Relaxed crystal structures

SbAsO3 (F-43m), relaxed in PBE:
{"group": "F-43m", "cell": {"a": 11.727}, "sites": [["Sb", "16e", 0.8913, 0.8913, 0.8913], ["As", "16e", 0.3487, 0.3487, 0.3487], ["O", "24f", 0.1814, 0, 0], ["O", "24g", 0.0816, 0.25, 0.25]]}

SbAsO3 (I41md), relaxed in PBE:
{"group": "I4_1md", "cell": {"a": 8.188, "c": 11.686}, "sites": [["Sb", "8b", 0, 0.2805, 0.3643], ["As", "8b", 0, 0.2017, 0.9057], ["O", "4a", 0, 0, 0.1919], ["O", "4a", 0, 0, 0.84], ["O", "16c", 0.172, 0.1811, 1.0031]]}

AlSbO3 (R-3), relaxed in PBE:
{"group": "R-3", "cell": {"a": 4.947, "c": 23.558}, "sites": [["Sb", "6c", 0, 0, 0.0852], ["Al", "6c", 0, 0, 0.3333], ["O", "18f", 0.3543, 0, 0.0446]]}

LuSbO3 (R-3), relaxed in PBE:
{"group": "R-3", "cell": {"a": 5.571, "c": 23.29}, "sites": [["Sb", "6c", 0, 0, 0.0901], ["Lu", "6c", 0, 0, 0.3333], ["O", "18f", 0.3194, -0.0001, 0.0505]]}

AlSbO3 (P-31m), relaxed in PBE:
{"group": "P-31m", "cell": {"a": 4.947, "c": 9.175}, "sites": [["Sb", "2e", 0, 0, 0.2188], ["Al", "2c", "1/3", "2/3", 0], ["O", "6k", 0.3543, 0, 0.1144]]}
